Relaxed structures: Fd-3m Si(100) on R-3m RbLaO2(0001)

5 cells of Si(100) on 6 of RbLaO2(0001), with [011] along [11-20]; the film is strained by +0.7% and −3.1% in the plane and +1.1% along its normal. The learned potential PET-MAD placed the film on the substrate, for up to three pairs of terminations. DFT then relaxed up to 6 Å on each side of the interface, with the rest of the substrate held and the rest of the film rigid, and the same atoms of each slab alone.

The interface (H10La18O36Rb18Si85), relaxed in r2SCAN+rVV10:
167
Lattice="-1.8612 3.2237 0 -16.7506 -9.671 0 0 0 60.48" pbc="T T F"
Rb -15.085 -6.561 7.721
Rb -9.502 -3.338 7.721
Rb -3.918 -0.114 7.721
O -13.146 -7.588 9.489
O -7.562 -4.365 9.489
O -1.978 -1.141 9.489
O -16.698 -7.491 9.681
O -11.115 -4.267 9.681
O -5.531 -1.044 9.681
La -13.03 -5.37 10.615
La -7.447 -2.147 10.615
La -1.863 1.077 10.615
La -14.909 -8.604 10.848
La -9.325 -5.38 10.848
La -3.742 -2.157 10.848
O -13.095 -3.263 11.908
O -7.511 -0.039 11.908
O -1.928 3.184 11.908
O -14.85 -6.423 11.99
O -9.266 -3.199 11.99
O -3.683 0.024 11.99
Rb -16.751 -7.522 13.961
Rb -13.028 -7.522 13.961
Rb -11.167 -4.298 13.961
Rb -7.445 -4.298 13.961
Rb -5.583 -1.075 13.961
Rb -1.861 -1.075 13.961
O -14.889 -8.596 16.015
O -13.028 -5.373 16.015
O -9.306 -5.373 16.015
O -7.445 -2.149 16.015
O -3.722 -2.149 16.015
O -1.861 1.075 16.015
La -14.889 -6.447 17.206
La -11.167 -6.447 17.206
La -9.306 -3.224 17.206
La -5.584 -3.224 17.206
La -3.722 0 17.206
La 0 0 17.206
O -16.751 -7.522 18.398
O -13.028 -7.522 18.398
O -11.167 -4.298 18.398
O -7.445 -4.298 18.398
O -5.583 -1.075 18.398
O -1.861 -1.075 18.398
Rb -14.889 -8.596 20.451
Rb -13.028 -5.373 20.451
Rb -9.306 -5.373 20.451
Rb -7.445 -2.149 20.451
Rb -3.722 -2.149 20.451
Rb -1.861 1.075 20.451
O -14.941 -6.472 22.407
O -9.346 -3.242 22.425
O -3.777 -0.026 22.433
O -16.697 -9.634 22.514
O -11.112 -6.41 22.492
O -5.522 -3.183 22.55
La -13.026 -7.514 23.56
La -7.437 -4.288 23.61
La -1.861 -1.069 23.589
La -16.76 -7.521 23.82
La -11.178 -4.299 23.8
La -5.59 -1.073 23.862
O -13.1 -5.408 24.685
O -7.529 -2.192 24.738
O -1.929 1.042 24.711
O -14.777 -8.523 24.863
O -9.22 -5.316 24.871
O -3.6 -2.071 24.902
Rb -14.699 -6.314 26.755
Rb -9.258 -3.181 26.818
Rb -3.494 0.153 26.842
Si -10.631 -6.03 29.82
Si -0.602 -0.237 29.821
Si -13.974 -8.005 29.921
Si -7.265 -4.138 29.881
Si -3.928 -2.189 29.868
Si -15.671 -8.995 31.173
Si -12.265 -7.03 31.173
Si -8.95 -5.115 31.175
Si -5.588 -3.173 31.178
Si -2.234 -1.238 31.175
Si -16.581 -7.371 32.578
Si -13.218 -5.429 32.578
Si -9.877 -3.5 32.578
Si -6.523 -1.563 32.582
Si -3.173 0.37 32.578
Si -14.9 -6.4 33.914
Si -11.547 -4.465 33.923
Si -8.201 -2.533 33.919
Si -4.847 -0.596 33.921
Si -1.502 1.335 33.923
Si -13.969 -8.011 35.33
Si -10.618 -6.077 35.33
Si -7.268 -4.143 35.33
Si -3.918 -2.209 35.33
Si -0.568 -0.275 35.33
Si -15.644 -8.977 36.673
Si -12.294 -7.043 36.673
Si -8.944 -5.109 36.673
Si -5.594 -3.175 36.673
Si -2.244 -1.241 36.673
Si -16.574 -7.367 38.074
Si -13.224 -5.432 38.074
Si -9.874 -3.498 38.074
Si -6.524 -1.564 38.074
Si -3.174 0.37 38.074
Si -14.9 -6.399 39.417
Si -11.55 -4.464 39.417
Si -8.2 -2.53 39.417
Si -4.849 -0.596 39.417
Si -1.499 1.338 39.417
Si -13.969 -8.011 40.818
Si -10.618 -6.077 40.818
Si -7.268 -4.143 40.818
Si -3.918 -2.209 40.818
Si -0.568 -0.275 40.818
Si -15.644 -8.977 42.161
Si -12.294 -7.043 42.161
Si -8.944 -5.109 42.161
Si -5.594 -3.175 42.161
Si -2.244 -1.241 42.161
Si -16.574 -7.367 43.562
Si -13.224 -5.432 43.562
Si -9.874 -3.498 43.562
Si -6.524 -1.564 43.562
Si -3.174 0.37 43.562
Si -14.9 -6.399 44.905
Si -11.55 -4.464 44.905
Si -8.2 -2.53 44.905
Si -4.849 -0.596 44.905
Si -1.499 1.338 44.905
Si -13.969 -8.011 46.306
Si -10.618 -6.077 46.306
Si -7.268 -4.143 46.306
Si -3.918 -2.209 46.306
Si -0.568 -0.275 46.306
Si -15.644 -8.977 47.646
Si -12.294 -7.043 47.646
Si -8.944 -5.109 47.646
Si -5.594 -3.175 47.646
Si -2.244 -1.24 47.646
Si -16.571 -7.363 49.044
Si -13.221 -5.429 49.044
Si -9.871 -3.495 49.044
Si -6.521 -1.561 49.044
Si -3.171 0.373 49.044
Si -14.897 -6.394 50.383
Si -11.547 -4.46 50.383
Si -8.197 -2.526 50.383
Si -4.846 -0.591 50.383
Si -1.496 1.343 50.383
Si -13.965 -8.006 51.755
Si -10.615 -6.072 51.755
Si -7.265 -4.138 51.755
Si -3.915 -2.203 51.755
Si -0.565 -0.269 51.755
H -16.33 -9.368 52.68
H -14.948 -8.573 52.686
H -12.979 -7.434 52.68
H -11.598 -6.639 52.686
H -9.629 -5.5 52.68
H -8.248 -4.705 52.686
H -6.279 -3.566 52.68
H -4.898 -2.77 52.686
H -2.929 -1.632 52.68
H -1.547 -0.836 52.686

The strained slab of Fd-3m Si(100) alone (H10Si85), relaxed in r2SCAN+rVV10:
95
Lattice="-1.8612 3.2237 0 -16.7506 -9.671 0 0 0 36" pbc="T T F"
Si -14.258 -7.515 6.72
Si -10.911 -5.573 6.731
Si -7.557 -3.643 6.721
Si -4.213 -1.705 6.728
Si -0.862 0.227 6.728
Si -15.63 -9.004 7.919
Si -12.283 -7.071 7.919
Si -8.927 -5.134 7.919
Si -5.583 -3.201 7.919
Si -2.232 -1.267 7.919
Si -16.57 -7.379 9.343
Si -13.219 -5.445 9.343
Si -9.868 -3.51 9.343
Si -6.52 -1.575 9.343
Si -3.17 0.358 9.344
Si -14.905 -6.392 10.69
Si -11.555 -4.458 10.69
Si -8.205 -2.524 10.69
Si -4.856 -0.59 10.69
Si -1.505 1.344 10.69
Si -13.975 -8.005 12.101
Si -10.625 -6.07 12.101
Si -7.275 -4.136 12.101
Si -3.925 -2.202 12.101
Si -0.575 -0.268 12.101
Si -15.651 -8.971 13.444
Si -12.301 -7.036 13.444
Si -8.95 -5.102 13.444
Si -5.6 -3.168 13.444
Si -2.25 -1.234 13.444
Si -16.581 -7.36 14.845
Si -13.23 -5.426 14.845
Si -9.88 -3.491 14.845
Si -6.53 -1.557 14.845
Si -3.18 0.377 14.845
Si -14.906 -6.392 16.188
Si -11.556 -4.457 16.188
Si -8.206 -2.523 16.188
Si -4.856 -0.589 16.188
Si -1.506 1.345 16.188
Si -13.975 -8.005 17.589
Si -10.625 -6.07 17.589
Si -7.275 -4.136 17.589
Si -3.925 -2.202 17.589
Si -0.575 -0.268 17.589
Si -15.651 -8.971 18.932
Si -12.301 -7.036 18.932
Si -8.95 -5.102 18.932
Si -5.6 -3.168 18.932
Si -2.25 -1.234 18.932
Si -16.581 -7.36 20.333
Si -13.23 -5.426 20.333
Si -9.88 -3.491 20.333
Si -6.53 -1.557 20.333
Si -3.18 0.377 20.333
Si -14.906 -6.392 21.676
Si -11.556 -4.457 21.676
Si -8.206 -2.523 21.676
Si -4.856 -0.589 21.676
Si -1.506 1.345 21.676
Si -13.975 -8.005 23.076
Si -10.625 -6.07 23.076
Si -7.275 -4.136 23.076
Si -3.925 -2.202 23.076
Si -0.575 -0.268 23.076
Si -15.651 -8.97 24.416
Si -12.301 -7.036 24.416
Si -8.95 -5.102 24.416
Si -5.6 -3.168 24.416
Si -2.25 -1.233 24.416
Si -16.578 -7.357 25.815
Si -13.228 -5.422 25.815
Si -9.878 -3.488 25.815
Si -6.527 -1.554 25.815
Si -3.177 0.38 25.815
Si -14.903 -6.387 27.153
Si -11.553 -4.453 27.153
Si -8.203 -2.519 27.153
Si -4.853 -0.584 27.153
Si -1.503 1.35 27.153
Si -13.972 -7.999 28.525
Si -10.622 -6.065 28.525
Si -7.271 -4.131 28.525
Si -3.921 -2.196 28.525
Si -0.571 -0.262 28.525
H -16.336 -9.362 29.45
H -14.954 -8.566 29.457
H -12.986 -7.427 29.45
H -11.604 -6.632 29.457
H -9.636 -5.493 29.45
H -8.254 -4.698 29.457
H -6.286 -3.559 29.45
H -4.904 -2.764 29.457
H -2.936 -1.625 29.45
H -1.554 -0.829 29.457
